Relaxed structures: P21/c La2Si2O7(001) on P42/mnm GeO2(101)

1 cell of La2Si2O7(001) on 2 of GeO2(101), with [100] along [10-1]; the film is strained by +0.6% and −3.1% in the plane and +0.9% along its normal. The learned potential PET-MAD placed the film on the substrate, for up to three pairs of terminations. DFT then relaxed up to 6 Å on each side of the interface, with the rest of the substrate held and the rest of the film rigid, and the same atoms of each slab alone.

The strained slab of P21/c La2Si2O7(001) alone (12 La, 42 O and 12 Si atoms), relaxed in r2SCAN+rVV10:
66
Lattice="0 5.2558 0 -8.7991 0 0 0 0 33.6" pbc="T T F"
O -2.568 2.308 6.635
La -1.608 4.17 7.477
O -3.371 0.033 7.762
Si -3.545 1.637 7.756
O -5.077 2.093 7.795
O -6.306 4.715 9.019
O -0.608 0.502 9.105
La -6.851 1.831 9.062
O -2.799 2.198 9.175
O -0.342 3.054 9.271
Si -1.321 1.817 9.751
Si -5.953 4.545 10.569
O -4.396 4.637 11.039
O -6.644 3.168 11.099
O -6.798 0.509 11.283
O -1.251 1.659 11.349
La -0.196 4.525 11.372
O -2.182 4.195 12.489
Si -3.767 4.476 12.54
La -6.382 1.889 13.244
O -4.034 0.546 13.449
O -4.393 3.236 13.373
O -8.421 3.287 13.539
O -8.773 0.59 13.577
La -1.995 1.927 13.723
Si -8.15 4.62 14.427
O -6.581 4.964 14.493
O -5.682 2.236 15.582
La -4.623 4.553 15.61
O -2.405 3.269 15.756
O -8.78 4.48 15.921
O -2.293 0.573 15.954
Si -1.522 4.481 16.421
Si -5.813 2.025 17.174
O -5.045 0.676 17.641
O -7.355 2.031 17.673
O -4.927 3.235 17.84
La -2.713 1.949 17.988
O -1.652 4.274 18.014
O -0.755 1.553 19.113
Si -7.983 1.891 19.169
La -5.342 4.577 19.872
O -7.362 0.662 20.015
O -3.303 0.707 20.147
O -7.704 3.222 20.059
O -2.941 3.273 20.223
La -0.951 4.617 20.35
Si -3.58 2.037 21.043
O -5.159 2.304 21.076
La -7.132 1.986 22.236
O -0.534 0.753 22.298
O -6.036 4.84 22.254
O -2.947 1.871 22.537
O -0.702 3.348 22.473
Si -1.389 1.972 23.005
Si -6.032 4.68 23.852
O -7.046 3.46 24.296
O -6.731 0.752 24.47
O -4.606 4.203 24.501
La -0.489 4.689 24.525
O -1.045 1.813 24.554
O -4.008 1.18 25.813
O -2.263 4.427 25.768
Si -3.799 4.84 25.88
La -5.723 2.37 26.084
O -4.718 4.153 27.027

The interface (32 Ge, 12 La, 106 O and 12 Si atoms), relaxed in r2SCAN+rVV10:
162
Lattice="0 5.2558 0 -8.7991 0 0 0 0 53.76" pbc="T T F"
O -8.069 1.678 6.754
O -3.669 1.678 6.754
O -7.333 4.305 6.755
O -2.934 4.305 6.755
Ge -8.42 0.202 7.627
Ge -4.02 0.202 7.627
Ge -6.985 2.829 7.626
Ge -2.585 2.829 7.626
O -5.823 1.628 8.31
O -1.423 1.628 8.31
O -5.18 4.257 8.315
O -0.781 4.257 8.315
O -7.878 0.387 9.351
O -3.478 0.387 9.351
O -7.521 3.014 9.351
O -3.121 3.014 9.351
Ge -6.556 1.548 10.039
Ge -2.156 1.548 10.039
Ge -4.444 4.176 10.04
Ge -0.044 4.176 10.04
O -5.72 0.058 10.789
O -1.32 0.058 10.789
O -5.28 2.686 10.79
O -0.88 2.686 10.79
O -7.451 1.473 11.709
O -3.052 1.473 11.709
O -7.947 4.1 11.709
O -3.547 4.1 11.709
Ge -4.4 2.609 12.45
Ge 0 2.609 12.45
Ge -6.599 5.237 12.45
Ge -2.2 5.237 12.45
O -5.255 1.106 13.185
O -0.856 1.106 13.185
O -5.744 3.734 13.185
O -1.344 3.734 13.185
O -7.943 2.539 14.121
O -3.544 2.539 14.121
O -7.455 5.167 14.121
O -3.055 5.167 14.121
Ge -4.4 1.036 14.857
Ge 0 1.036 14.857
Ge -6.599 3.664 14.857
Ge -2.2 3.664 14.857
O -5.744 2.161 15.592
O -1.344 2.161 15.592
O -5.255 4.789 15.592
O -0.856 4.789 15.592
O -7.943 0.966 16.528
O -3.544 0.966 16.528
O -7.455 3.594 16.528
O -3.055 3.594 16.528
Ge -6.599 2.091 17.264
Ge -2.2 2.091 17.264
Ge -4.4 4.719 17.264
Ge 0 4.719 17.264
O -5.744 0.588 17.999
O -1.344 0.588 17.999
O -5.255 3.216 17.999
O -0.856 3.216 17.999
O -7.455 2.021 18.935
O -3.055 2.021 18.935
O -7.943 4.649 18.935
O -3.544 4.649 18.935
Ge -6.599 0.518 19.67
Ge -2.2 0.518 19.67
Ge -4.4 3.146 19.67
Ge 0 3.146 19.67
O -0.839 1.644 20.429
O -5.277 1.663 20.399
O -5.748 4.267 20.399
O -1.339 4.272 20.39
O -3.067 0.451 21.304
O -3.54 3.088 21.306
O -7.45 0.426 21.378
O -7.936 3.058 21.384
Ge -4.412 1.603 22.031
Ge -2.205 4.224 22.036
Ge -8.791 1.554 22.15
Ge -6.575 4.144 22.079
O -0.861 0.017 22.81
O -5.294 0.111 22.756
O -1.378 2.707 22.785
O -5.672 2.728 22.872
O -3.509 1.533 23.625
O -3.103 4.223 23.688
O -7.299 4.054 23.846
O -8.143 1.477 23.91
Ge -4.497 0.157 24.395
Ge -2.276 2.768 24.389
Ge -8.66 5.054 24.42
Ge -6.124 2.856 24.81
O -0.975 3.882 25.214
O -5.514 1.296 25.312
O -4.883 4.014 25.391
O -2.288 1.696 25.748
O -7.888 0.247 26.08
O -7.115 3.075 26.411
La -0.422 1.987 26.921
Si -7.533 4.426 27.25
O -0.159 4.141 27.995
O -6.529 4.967 28.366
O -1.481 1.684 28.944
La -2.412 4.524 29.032
O -4.241 0.654 29.205
O -4.552 3.416 29.378
Si -5.391 4.795 29.524
Si -1.282 1.862 30.538
O -8.52 1.856 30.955
O -2.049 3.211 30.997
O -5.839 5.044 31.064
O -2.119 0.624 31.166
La -4.448 1.926 31.242
Si -7.935 2.001 32.477
O -6.365 2.331 32.488
La -1.796 4.58 33.149
O -8.606 3.233 33.277
O -8.248 0.667 33.353
O -3.836 3.182 33.443
O -4.187 0.623 33.481
La -6.209 4.542 33.627
Si -3.565 1.849 34.331
O -1.996 1.504 34.397
La -0.037 1.916 35.515
O -1.097 4.232 35.486
O -6.619 3.2 35.661
O -4.194 1.988 35.825
O -6.507 0.64 35.858
Si -5.736 1.987 36.325
Si -1.228 4.444 37.078
O -0.46 0.537 37.545
O -2.77 4.437 37.577
O -0.341 3.234 37.744
O -5.866 2.195 37.918
La -6.926 4.52 37.893
O -4.969 4.916 39.017
Si -3.398 4.577 39.073
La -0.757 1.891 39.777
O -2.777 0.551 39.92
O -3.119 3.247 39.963
O -7.517 0.505 40.051
O -7.155 3.195 40.127
La -5.164 1.852 40.254
Si -7.793 4.432 40.947
O -0.574 4.165 40.98
O -1.247 1.512 42.177
La -2.486 4.541 42.176
O -4.83 0.585 42.323
O -4.876 3.262 42.41
O -7.198 4.586 42.458
Si -5.657 4.581 42.935
Si -1.451 1.733 43.778
O -2.327 3.08 44.031
O -2.533 0.59 44.237
La -4.456 1.935 44.352
O -5.498 4.682 44.547
O -0.025 1.651 44.553
O -6.415 2.016 45.722
Si -8.081 2.072 45.944
O -8.441 3.57 46.353
La -6.703 4.771 46.587
O -8.26 0.958 47.089

The strained slab of P21/c La2Si2O7(001) alone (12 La, 42 O and 12 Si atoms), relaxed in r2SCAN+rVV10:
66
Lattice="0 5.2558 0 -8.7991 0 0 0 0 34.56" pbc="T T F"
O -7.445 0.249 6.876
La -0.185 1.712 7.408
O -7.228 2.907 7.604
Si -7.633 4.393 8.022
O -0.504 4.42 8.226
O -1.412 1.778 9.442
O -6.913 4.816 9.424
La -2.477 4.527 9.647
O -4.402 0.613 9.75
O -4.616 3.389 9.985
Si -5.494 4.739 10.219
Si -1.257 1.879 11.058
O -8.512 1.868 11.534
O -2.044 3.202 11.57
O -2.099 0.623 11.663
La -4.443 1.911 11.839
O -5.718 4.993 11.809
Si -7.925 2.012 13.059
O -6.354 2.332 13.066
La -1.775 4.593 13.737
O -8.227 0.68 13.942
O -8.585 3.247 13.866
O -3.815 3.196 14.031
O -4.167 0.636 14.07
La -6.188 4.556 14.216
Si -3.544 1.862 14.919
O -1.975 1.518 14.986
La -0.016 1.93 16.103
O -1.076 4.246 16.075
O -6.598 3.213 16.249
O -6.486 0.653 16.447
O -4.173 2.002 16.414
Si -5.715 2.001 16.914
Si -1.207 4.457 17.667
O -0.439 0.551 18.134
O -2.749 4.451 18.166
O -0.32 3.248 18.333
O -5.845 2.208 18.506
La -6.906 4.534 18.481
O -4.948 4.929 19.606
Si -3.377 4.591 19.662
La -0.736 1.905 20.365
O -2.756 0.565 20.508
O -7.496 0.519 20.64
O -3.098 3.261 20.552
O -7.134 3.209 20.716
La -5.143 1.865 20.843
Si -7.773 4.446 21.536
O -0.553 4.178 21.569
O -1.226 1.525 22.766
La -2.466 4.554 22.764
O -4.809 0.599 22.911
O -4.855 3.276 22.999
O -7.177 4.6 23.047
Si -5.636 4.594 23.523
Si -1.43 1.747 24.367
O -2.306 3.093 24.62
O -2.512 0.604 24.825
La -4.435 1.949 24.941
O -0.004 1.665 25.142
O -5.477 4.696 25.136
O -6.394 2.03 26.311
Si -8.06 2.085 26.533
O -8.42 3.584 26.942
La -6.682 4.785 27.175
O -8.239 0.971 27.678
